Relaxed structures from a DFT study of the coincidence interface of Si-terminated CoSi2(111) with bcc Ta(110)

They can include metastable forms and reference structures, such as a clean host or a free molecule. Learned potentials proposed many of the starting structures, and made any amorphous part.

A slab (Co30Si60Ta64), relaxed in r2SCAN with the first 16 atoms held:
154
Lattice="-7.5171 6.51 0 -11.2757 -6.51 0 0 0 29.7118" pbc="T T F"
Ta -9.866 -5.696 23.712
Ta -12.45 -4.476 23.712
Ta -7.047 -4.069 23.712
Ta -9.631 -2.848 23.712
Ta -4.228 -2.441 23.712
Ta -12.215 -1.628 23.712
Ta -6.812 -1.221 23.712
Ta -1.409 -0.814 23.712
Ta -14.799 -0.407 23.712
Ta -9.396 0 23.712
Ta -3.993 0.407 23.712
Ta -11.98 1.221 23.712
Ta -6.577 1.628 23.712
Ta -9.162 2.848 23.712
Ta -3.759 3.255 23.712
Ta -6.343 4.476 23.712
Si -14.46 -3.587 7.232
Si -10.652 -3.573 7.226
Si -6.915 -3.592 7.203
Si -16.296 -0.349 7.246
Si -8.822 -0.332 7.232
Si -5.015 -0.318 7.226
Si -1.277 -0.337 7.203
Si -10.658 2.906 7.246
Si -12.566 -0.337 7.251
Si -6.928 2.918 7.251
Co -12.543 -4.65 7.835
Co -6.905 -1.395 7.835
Co -8.782 -4.676 7.892
Co -10.694 -1.413 7.932
Co -3.145 -1.421 7.892
Co -12.556 1.827 7.894
Co -5.056 1.842 7.932
Co -6.918 5.082 7.894
Co -14.432 -1.432 7.96
Co -8.794 1.823 7.96
Si -10.676 -5.765 8.634
Si -8.779 -2.489 8.639
Si -5.038 -2.51 8.634
Si -3.142 0.766 8.639
Si -12.56 -2.504 8.715
Si -14.427 0.745 8.703
Si -10.683 0.76 8.723
Si -6.922 0.751 8.715
Si -8.789 4 8.703
Si -5.045 4.015 8.723
Si -12.551 -4.676 10.097
Si -6.913 -1.421 10.097
Si -8.758 -4.702 10.153
Si -14.443 -1.422 10.234
Si -10.688 -1.375 10.198
Si -3.12 -1.447 10.153
Si -12.573 1.806 10.172
Si -8.805 1.833 10.234
Si -5.05 1.88 10.198
Si -6.935 5.061 10.172
Co -8.739 -2.454 10.949
Co -3.101 0.801 10.949
Co -10.707 -5.797 10.954
Co -5.069 -2.542 10.954
Co -14.439 0.743 11.049
Co -8.801 3.998 11.049
Co -12.55 -2.546 11.105
Co -6.912 0.709 11.105
Co -10.703 0.772 11.065
Co -5.065 4.027 11.065
Si -10.573 -3.601 11.408
Si -4.935 -0.346 11.408
Si -14.497 -3.578 11.809
Si -6.954 -3.601 11.78
Si -16.35 -0.307 11.809
Si -12.578 -0.329 11.83
Si -8.859 -0.323 11.809
Si -1.316 -0.346 11.78
Si -10.712 2.948 11.809
Si -6.94 2.926 11.83
Si -10.825 -5.832 13.222
Si -5.187 -2.577 13.222
Si -8.841 -2.442 13.211
Si -3.203 0.813 13.211
Si -12.842 -2.423 13.337
Si -14.507 0.808 13.311
Si -10.751 0.791 13.327
Si -7.204 0.832 13.337
Si -5.113 4.046 13.327
Si -8.869 4.063 13.311
Co -10.938 -3.573 13.543
Co -5.301 -0.318 13.543
Co -12.582 -0.339 14.246
Co -16.436 -0.172 14.206
Co -6.944 2.916 14.246
Co -10.798 3.083 14.206
Co -7.074 -3.599 14.321
Co -14.607 -3.544 14.35
Co -8.969 -0.289 14.35
Co -1.436 -0.344 14.321
Si -9.216 -4.44 14.582
Si -10.757 -1.686 14.598
Si -3.578 -1.185 14.582
Si -5.119 1.569 14.598
Si -12.576 1.83 14.738
Si -6.938 5.085 14.738
Si -12.517 -4.565 14.754
Si -6.879 -1.31 14.754
Si -14.577 -1.245 14.757
Si -8.939 2.01 14.757
Ta -11.299 -6.432 16.731
Ta -10.932 -3.605 16.696
Ta -5.661 -3.177 16.731
Ta -13.56 -2.501 16.74
Ta -8.291 -2.072 16.711
Ta -5.294 -0.35 16.696
Ta -7.923 0.754 16.74
Ta -2.653 1.183 16.711
Ta -16.239 -1.218 16.774
Ta -13.404 0.388 16.769
Ta -10.602 2.037 16.774
Ta -7.767 3.643 16.769
Ta -10.825 -0.743 16.873
Ta -15.927 1.579 16.862
Ta -5.187 2.512 16.873
Ta -10.29 4.834 16.862
Ta -12.441 -4.47 19.085
Ta -7.036 -4.051 19.133
Ta -15.011 -3.251 19.136
Ta -9.624 -2.845 19.114
Ta -12.225 -1.629 19.126
Ta -6.804 -1.215 19.085
Ta -1.398 -0.796 19.133
Ta -14.804 -0.407 19.136
Ta -9.373 0.004 19.136
Ta -3.987 0.41 19.114
Ta -17.391 0.808 19.121
Ta -11.986 1.219 19.138
Ta -6.587 1.626 19.126
Ta -9.166 2.848 19.136
Ta -11.753 4.063 19.121
Ta -6.348 4.474 19.138
Ta -11.04 -3.662 21.446
Ta -8.219 -2.033 21.448
Ta -5.403 -0.407 21.446
Ta -2.581 1.222 21.448
Ta -11.275 -6.505 21.45
Ta -8.459 -4.876 21.457
Ta -5.637 -3.25 21.45
Ta -13.621 -2.443 21.452
Ta -2.821 -1.621 21.457
Ta -16.21 -1.22 21.459
Ta -10.802 -0.817 21.46
Ta -13.391 0.407 21.459
Ta -7.983 0.812 21.452
Ta -10.572 2.035 21.459
Ta -5.164 2.438 21.46
Ta -7.753 3.662 21.459

A periodic cell (Co40Si80Ta64), relaxed in r2SCAN with the first 46 atoms held:
184
Lattice="-7.5171 6.51 0 -11.2757 -6.51 0 -0.9638 0.3663 21.6601" pbc="T T T"
Si -10.574 -5.859 0.955
Si -4.936 -2.604 0.955
Si -12.646 -2.527 0.961
Si -7.009 0.728 0.961
Si -14.457 0.826 0.98
Si -8.819 4.081 0.98
Si -8.763 -2.173 1.108
Si -10.309 0.611 1.139
Si -3.125 1.082 1.108
Si -4.671 3.866 1.139
Co -10.555 -3.553 1.37
Co -12.445 -0.254 1.429
Co -4.917 -0.298 1.37
Co -6.807 3.001 1.429
Co -6.929 -3.512 1.475
Co -1.291 -0.257 1.475
Co -16.234 -0.404 1.558
Co -10.596 2.851 1.558
Co -14.222 -3.535 2.145
Co -8.584 -0.28 2.145
Si -12.315 -4.67 2.346
Si -6.677 -1.415 2.346
Si -8.768 -4.629 2.378
Si -3.13 -1.374 2.378
Si -12.531 1.862 2.398
Si -6.893 5.117 2.398
Si -10.67 -1.389 2.501
Si -14.338 -1.29 2.534
Si -5.032 1.866 2.501
Si -8.7 1.965 2.534
Ta -9.664 -2.753 20.5
Ta -4.026 0.502 20.5
Ta -12.078 1.443 20.52
Ta -6.44 4.698 20.52
Ta -12.562 -4.245 20.633
Ta -6.924 -0.99 20.633
Ta -17.4 0.978 20.605
Ta -14.605 2.638 20.604
Ta -11.763 4.233 20.605
Ta -8.968 5.893 20.604
Ta -15.197 -3.142 20.692
Ta -12.2 -1.425 20.66
Ta -14.821 -0.315 20.654
Ta -9.559 0.113 20.692
Ta -6.562 1.83 20.66
Ta -9.183 2.94 20.654
Si -10.67 -3.487 3.886
Si -6.947 -3.492 3.872
Si -16.324 -0.257 3.927
Si -12.574 -0.227 3.934
Si -5.032 -0.232 3.886
Si -1.309 -0.237 3.872
Si -10.686 2.998 3.927
Si -6.937 3.028 3.934
Si -14.586 -3.429 4.273
Si -8.948 -0.174 4.273
Co -8.829 -4.575 4.648
Co -12.614 -4.514 4.568
Co -6.977 -1.259 4.568
Co -3.191 -1.32 4.648
Co -12.606 1.937 4.662
Co -6.968 5.192 4.662
Co -14.462 -1.26 4.823
Co -10.782 -1.348 4.772
Co -5.144 1.907 4.772
Co -8.824 1.995 4.823
Si -10.732 -5.657 5.411
Si -5.094 -2.402 5.411
Si -8.826 -2.417 5.463
Si -3.188 0.838 5.463
Si -14.471 0.895 5.527
Si -8.833 4.15 5.527
Si -12.614 -2.385 5.602
Si -10.766 0.893 5.561
Si -6.977 0.87 5.602
Si -5.128 4.148 5.561
Si -12.601 -4.558 6.918
Si -6.964 -1.303 6.918
Si -8.812 -4.581 6.959
Si -3.175 -1.326 6.959
Si -12.624 1.928 6.993
Si -6.986 5.183 6.993
Si -14.484 -1.286 7.109
Si -10.752 -1.271 7.058
Si -8.847 1.969 7.109
Si -5.114 1.984 7.058
Co -10.754 -5.683 7.697
Co -5.116 -2.427 7.697
Co -8.796 -2.34 7.749
Co -3.159 0.915 7.749
Co -14.489 0.886 7.858
Co -10.749 0.888 7.871
Co -8.851 4.141 7.858
Co -5.112 4.143 7.871
Co -12.602 -2.429 7.951
Co -6.964 0.826 7.951
Si -10.63 -3.513 8.249
Si -4.992 -0.258 8.249
Si -14.546 -3.456 8.634
Si -7.003 -3.461 8.586
Si -16.409 -0.175 8.594
Si -12.631 -0.195 8.647
Si -8.908 -0.201 8.634
Si -1.366 -0.206 8.586
Si -10.771 3.08 8.594
Si -6.993 3.06 8.647
Si -10.878 -5.652 9.986
Si -5.24 -2.397 9.986
Si -8.908 -2.3 10.019
Si -3.27 0.955 10.019
Si -10.81 0.942 10.142
Si -14.564 0.961 10.122
Si -8.926 4.216 10.122
Si -5.172 4.197 10.142
Si -12.901 -2.272 10.174
Si -7.263 0.983 10.174
Co -10.995 -3.408 10.377
Co -5.357 -0.153 10.377
Co -12.648 -0.175 11.044
Co -16.498 -0.028 10.962
Co -7.011 3.08 11.044
Co -10.86 3.227 10.962
Co -14.661 -3.39 11.148
Co -7.133 -3.435 11.091
Co -1.496 -0.18 11.091
Co -9.023 -0.135 11.148
Si -9.27 -4.297 11.382
Si -10.815 -1.515 11.411
Si -3.633 -1.042 11.382
Si -5.178 1.74 11.411
Si -12.638 1.997 11.54
Si -7 5.252 11.54
Si -12.571 -4.417 11.559
Si -6.933 -1.162 11.559
Si -14.642 -1.084 11.566
Si -9.004 2.171 11.566
Ta -10.983 -3.436 13.486
Ta -13.618 -2.335 13.547
Ta -8.342 -1.897 13.52
Ta -5.345 -0.181 13.486
Ta -18.877 0.247 13.527
Ta -7.98 0.92 13.547
Ta -2.705 1.358 13.52
Ta -13.239 3.502 13.527
Ta -16.3 -1.046 13.576
Ta -13.455 0.55 13.574
Ta -10.662 2.209 13.576
Ta -7.817 3.805 13.574
Ta -10.879 -0.57 13.68
Ta -15.982 1.745 13.66
Ta -5.241 2.685 13.68
Ta -10.344 5 13.66
Ta -12.498 -4.3 15.893
Ta -9.681 -2.672 15.915
Ta -12.28 -1.461 15.937
Ta -6.86 -1.045 15.893
Ta -14.859 -0.243 15.95
Ta -4.043 0.583 15.915
Ta -17.444 0.979 15.92
Ta -12.037 1.385 15.943
Ta -6.643 1.794 15.937
Ta -14.608 2.628 15.932
Ta -9.221 3.012 15.95
Ta -11.806 4.234 15.92
Ta -6.4 4.64 15.943
Ta -8.97 5.883 15.932
Ta -15.066 -3.082 15.957
Ta -9.428 0.173 15.957
Ta -11.115 -3.496 18.223
Ta -8.263 -1.862 18.242
Ta -5.477 -0.241 18.223
Ta -18.84 0.175 18.23
Ta -13.453 0.559 18.248
Ta -2.625 1.393 18.242
Ta -16.023 1.803 18.237
Ta -13.202 3.43 18.23
Ta -7.815 3.814 18.248
Ta -10.385 5.058 18.237
Ta -13.682 -2.278 18.287
Ta -16.254 -1.047 18.261
Ta -10.862 -0.651 18.265
Ta -8.045 0.977 18.287
Ta -10.616 2.208 18.261
Ta -5.224 2.604 18.265

A slab (Co40Si80Ta64), relaxed in r2SCAN with the first 46 atoms held:
184
Lattice="-7.5171 6.51 0 -11.2757 -6.51 0 0 0 32.737" pbc="T T F"
Ta -9.664 -2.753 13.512
Ta -4.026 0.502 13.512
Ta -12.078 1.443 13.532
Ta -6.44 4.698 13.532
Ta -9.883 -5.532 13.617
Ta -12.562 -4.245 13.645
Ta -7.088 -3.872 13.616
Ta -4.245 -2.277 13.617
Ta -6.924 -0.99 13.645
Ta -1.45 -0.617 13.616
Ta -12.2 -1.425 13.672
Ta -14.821 -0.315 13.666
Ta -9.559 0.113 13.704
Ta -6.562 1.83 13.672
Ta -9.183 2.94 13.666
Ta -3.922 3.368 13.704
Si -11.538 -5.493 15.627
Si -13.61 -2.161 15.633
Si -5.9 -2.238 15.627
Si -7.972 1.094 15.633
Si -15.42 1.192 15.652
Si -9.783 4.447 15.652
Si -9.727 -1.806 15.78
Si -11.272 0.977 15.811
Si -4.089 1.449 15.78
Si -5.635 4.232 15.811
Co -11.519 -3.186 16.042
Co -5.881 0.069 16.042
Co -7.893 -3.146 16.147
Co -13.409 0.112 16.101
Co -2.255 0.109 16.147
Co -7.771 3.367 16.101
Co -17.198 -0.037 16.23
Co -11.56 3.218 16.23
Co -9.548 0.086 16.817
Co -3.91 3.341 16.817
Si -13.279 -4.304 17.018
Si -7.641 -1.049 17.018
Si -9.731 -4.263 17.05
Si -4.094 -1.008 17.05
Si -13.494 2.228 17.07
Si -7.856 5.483 17.07
Si -11.634 -1.023 17.173
Si -15.301 -0.924 17.206
Si -5.996 2.232 17.173
Si -9.663 2.331 17.206
Ta -11.325 -6.339 6.672
Ta -8.504 -4.715 6.67
Ta -11.089 -3.484 6.672
Ta -5.687 -3.084 6.672
Ta -13.673 -2.27 6.681
Ta -8.271 -1.862 6.672
Ta -2.867 -1.46 6.67
Ta -16.257 -1.053 6.673
Ta -10.855 -0.643 6.682
Ta -5.451 -0.229 6.672
Ta -13.435 0.574 6.674
Ta -8.035 0.985 6.681
Ta -2.634 1.393 6.672
Ta -10.619 2.202 6.673
Ta -5.217 2.612 6.682
Ta -7.797 3.829 6.674
Ta -9.915 -5.526 8.925
Ta -12.503 -4.304 8.932
Ta -7.095 -3.9 8.924
Ta -15.084 -3.084 8.946
Ta -9.684 -2.674 8.927
Ta -4.277 -2.271 8.925
Ta -12.268 -1.458 8.944
Ta -6.865 -1.049 8.932
Ta -1.458 -0.645 8.924
Ta -14.85 -0.24 8.937
Ta -9.446 0.171 8.946
Ta -4.046 0.581 8.927
Ta -12.028 1.386 8.932
Ta -6.63 1.797 8.944
Ta -9.212 3.015 8.937
Ta -6.39 4.641 8.932
Ta -11.32 -6.341 11.25
Ta -8.503 -4.71 11.248
Ta -11.115 -3.496 11.248
Ta -5.682 -3.086 11.25
Ta -2.865 -1.455 11.248
Ta -5.477 -0.241 11.248
Ta -13.684 -2.275 11.304
Ta -8.263 -1.863 11.259
Ta -16.251 -1.045 11.268
Ta -10.862 -0.645 11.273
Ta -13.451 0.56 11.256
Ta -8.046 0.98 11.304
Ta -2.625 1.392 11.259
Ta -10.614 2.21 11.268
Ta -5.224 2.61 11.273
Ta -7.813 3.815 11.256
Si -11.632 -3.125 18.568
Si -7.904 -3.13 18.551
Si -17.285 0.116 18.6
Si -13.525 0.143 18.613
Si -5.994 0.13 18.568
Si -2.266 0.125 18.551
Si -11.647 3.371 18.6
Si -7.887 3.398 18.613
Si -9.876 0.187 18.945
Si -4.238 3.442 18.945
Co -13.562 -4.177 19.256
Co -9.789 -4.212 19.315
Co -4.151 -0.957 19.315
Co -7.924 -0.922 19.256
Co -13.557 2.317 19.335
Co -7.919 5.572 19.335
Co -11.719 -0.983 19.429
Co -6.081 2.272 19.429
Co -15.412 -0.885 19.471
Co -9.774 2.37 19.471
Si -11.683 -5.279 20.116
Si -6.045 -2.024 20.116
Si -9.782 -2.064 20.151
Si -13.555 -2.042 20.219
Si -7.917 1.213 20.219
Si -4.145 1.191 20.151
Si -15.43 1.275 20.165
Si -11.712 1.252 20.198
Si -9.792 4.53 20.165
Si -6.074 4.507 20.198
Si -13.556 -4.205 21.651
Si -9.798 -4.2 21.663
Si -11.693 -0.958 21.738
Si -7.918 -0.95 21.651
Si -4.16 -0.945 21.663
Si -13.565 2.312 21.685
Si -6.055 2.297 21.738
Si -7.927 5.567 21.685
Si -15.443 -0.945 21.766
Si -9.805 2.31 21.766
Co -11.683 -5.276 22.408
Co -9.788 -2.032 22.434
Co -6.045 -2.021 22.408
Co -4.15 1.223 22.434
Co -13.566 -2.054 22.49
Co -15.441 1.239 22.457
Co -11.691 1.218 22.475
Co -7.928 1.201 22.49
Co -9.804 4.494 22.457
Co -6.054 4.473 22.475
Si -11.666 -3.118 23.235
Si -7.915 -3.104 23.229
Si -17.329 0.15 23.229
Si -13.567 0.134 23.248
Si -6.028 0.137 23.235
Si -2.277 0.151 23.229
Si -11.691 3.405 23.229
Si -7.929 3.389 23.248
Si -9.808 0.128 23.262
Si -4.171 3.383 23.262
Si -11.682 -5.288 24.732
Si -9.8 -2.036 24.748
Si -6.044 -2.033 24.732
Si -4.162 1.219 24.748
Si -13.569 -2.045 24.784
Si -15.443 1.223 24.763
Si -11.688 1.217 24.775
Si -7.931 1.21 24.784
Si -9.805 4.478 24.763
Si -6.051 4.472 24.775
Co -11.677 -3.126 25.522
Co -7.918 -3.114 25.515
Co -17.324 0.141 25.516
Co -13.571 0.133 25.534
Co -6.039 0.129 25.522
Co -2.28 0.141 25.515
Co -11.686 3.396 25.516
Co -7.933 3.388 25.534
Co -9.814 0.127 25.552
Co -4.176 3.382 25.552
Si -13.559 -4.205 26.195
Si -9.799 -4.199 26.175
Si -15.45 -0.951 26.189
Si -11.691 -0.958 26.188
Si -7.922 -0.95 26.195
Si -4.161 -0.944 26.175
Si -13.561 2.311 26.178
Si -9.812 2.304 26.189
Si -6.053 2.297 26.188
Si -7.923 5.566 26.178

A slab (Co40Si80Ta64), relaxed in r2SCAN with the first 46 atoms held:
184
Lattice="-7.5171 6.51 0 -11.2757 -6.51 0 0 0 33.3226" pbc="T T F"
Ta -9.664 -2.753 17.015
Ta -4.026 0.502 17.015
Ta -12.078 1.443 17.035
Ta -6.44 4.698 17.035
Ta -9.883 -5.532 17.119
Ta -12.562 -4.245 17.147
Ta -7.088 -3.872 17.119
Ta -4.245 -2.277 17.119
Ta -6.924 -0.99 17.147
Ta -1.45 -0.617 17.119
Ta -12.2 -1.425 17.174
Ta -14.821 -0.315 17.168
Ta -9.559 0.113 17.207
Ta -6.562 1.83 17.174
Ta -9.183 2.94 17.168
Ta -3.922 3.368 17.207
Si -11.538 -5.493 19.129
Si -13.61 -2.161 19.135
Si -5.9 -2.238 19.129
Si -7.972 1.094 19.135
Si -15.42 1.192 19.154
Si -9.783 4.447 19.154
Si -9.727 -1.806 19.283
Si -11.272 0.977 19.314
Si -4.089 1.449 19.283
Si -5.635 4.232 19.314
Co -11.519 -3.186 19.544
Co -5.881 0.069 19.544
Co -7.893 -3.146 19.65
Co -13.409 0.112 19.603
Co -2.255 0.109 19.65
Co -7.771 3.367 19.603
Co -17.198 -0.037 19.733
Co -11.56 3.218 19.733
Co -9.548 0.086 20.32
Co -3.91 3.341 20.32
Si -13.279 -4.304 20.52
Si -7.641 -1.049 20.52
Si -9.731 -4.263 20.553
Si -4.094 -1.008 20.553
Si -13.494 2.228 20.572
Si -7.856 5.483 20.572
Si -11.634 -1.023 20.676
Si -15.301 -0.924 20.709
Si -5.996 2.232 20.676
Si -9.663 2.331 20.709
Si -8.917 -2.242 6.609
Si -3.279 1.013 6.609
Si -10.976 -5.666 6.674
Co -10.951 -3.417 6.726
Si -5.338 -2.411 6.674
Si -12.911 -2.315 6.677
Co -5.313 -0.162 6.726
Si -7.274 0.94 6.677
Si -10.877 0.885 7.131
Si -14.705 1.002 7.128
Si -5.24 4.14 7.131
Si -9.067 4.257 7.128
Co -12.719 -0.228 7.723
Co -16.59 -0.035 7.725
Co -7.081 3.027 7.723
Co -10.952 3.22 7.725
Co -14.65 -3.442 7.759
Co -7.184 -3.354 7.752
Co -9.012 -0.187 7.759
Co -1.546 -0.099 7.752
Si -9.308 -4.268 7.874
Si -10.866 -1.57 7.877
Si -3.67 -1.013 7.874
Si -5.228 1.685 7.877
Si -12.538 -4.335 8.075
Si -14.669 -1.173 8.079
Si -6.9 -1.08 8.075
Si -12.746 2.002 8.075
Si -9.032 2.082 8.079
Si -7.108 5.257 8.075
Ta -11.348 -6.239 10.043
Ta -5.711 -2.984 10.043
Ta -8.323 -1.9 10.035
Ta -2.686 1.355 10.035
Ta -8.458 -4.76 10.136
Ta -10.974 -3.429 10.053
Ta -13.592 -2.351 10.051
Ta -2.82 -1.505 10.136
Ta -16.306 -1.062 10.102
Ta -10.868 -0.589 10.141
Ta -5.336 -0.174 10.053
Ta -13.462 0.529 10.106
Ta -7.954 0.904 10.051
Ta -10.668 2.193 10.102
Ta -5.23 2.666 10.141
Ta -7.824 3.784 10.106
Ta -9.92 -5.537 12.434
Ta -12.486 -4.299 12.416
Ta -7.085 -3.888 12.441
Ta -9.679 -2.679 12.438
Ta -4.282 -2.282 12.434
Ta -12.274 -1.466 12.446
Ta -6.848 -1.043 12.416
Ta -1.447 -0.633 12.441
Ta -4.041 0.576 12.438
Ta -6.636 1.789 12.446
Ta -15.067 -3.088 12.46
Ta -14.854 -0.25 12.48
Ta -9.429 0.167 12.46
Ta -12.033 1.377 12.471
Ta -9.216 3.005 12.48
Ta -6.395 4.632 12.471
Ta -11.323 -6.336 14.748
Ta -11.113 -3.498 14.741
Ta -5.685 -3.081 14.748
Ta -5.476 -0.243 14.741
Ta -8.503 -4.711 14.753
Ta -13.681 -2.282 14.802
Ta -8.261 -1.864 14.757
Ta -2.865 -1.456 14.753
Ta -16.253 -1.049 14.777
Ta -10.86 -0.651 14.779
Ta -13.451 0.555 14.765
Ta -8.043 0.973 14.802
Ta -2.624 1.391 14.757
Ta -10.615 2.206 14.777
Ta -5.222 2.604 14.779
Ta -7.813 3.81 14.765
Si -11.628 -3.136 22.065
Si -7.906 -3.134 22.052
Si -17.292 0.105 22.097
Si -13.533 0.139 22.111
Si -5.99 0.119 22.065
Si -2.268 0.121 22.052
Si -11.654 3.36 22.097
Si -7.895 3.394 22.111
Si -9.908 0.169 22.463
Si -4.27 3.424 22.463
Co -13.579 -4.165 22.761
Co -9.785 -4.223 22.823
Co -4.147 -0.968 22.823
Co -7.941 -0.91 22.761
Co -13.565 2.307 22.844
Co -7.927 5.562 22.844
Co -11.739 -0.999 22.938
Co -6.101 2.256 22.938
Co -15.422 -0.903 22.97
Co -9.784 2.352 22.97
Si -11.686 -5.286 23.642
Si -6.048 -2.031 23.642
Si -9.797 -2.073 23.682
Si -11.727 1.244 23.742
Si -4.159 1.182 23.682
Si -15.433 1.257 23.725
Si -9.795 4.512 23.725
Si -6.089 4.499 23.742
Si -13.571 -2.033 23.782
Si -7.933 1.222 23.782
Si -13.565 -4.204 25.158
Si -9.803 -4.209 25.163
Si -11.705 -0.963 25.247
Si -4.165 -0.954 25.163
Si -7.927 -0.949 25.158
Si -13.577 2.311 25.188
Si -6.067 2.292 25.247
Si -7.939 5.566 25.188
Si -15.45 -0.943 25.272
Si -9.812 2.312 25.272
Co -11.694 -5.274 25.918
Co -6.056 -2.019 25.918
Co -13.577 -2.061 26.048
Co -9.789 -2.037 25.952
Co -15.45 1.235 26.006
Co -11.708 1.22 26.005
Co -7.94 1.194 26.048
Co -4.151 1.218 25.952
Co -9.812 4.49 26.006
Co -6.07 4.475 26.005
Si -11.66 -3.12 26.649
Si -7.919 -3.11 26.636
Si -6.022 0.135 26.649
Si -2.281 0.145 26.636
Si -17.349 0.153 26.643
Si -11.711 3.408 26.643
Si -13.575 0.135 26.688
Si -9.833 0.121 26.661
Si -7.937 3.39 26.688
Si -4.195 3.376 26.661
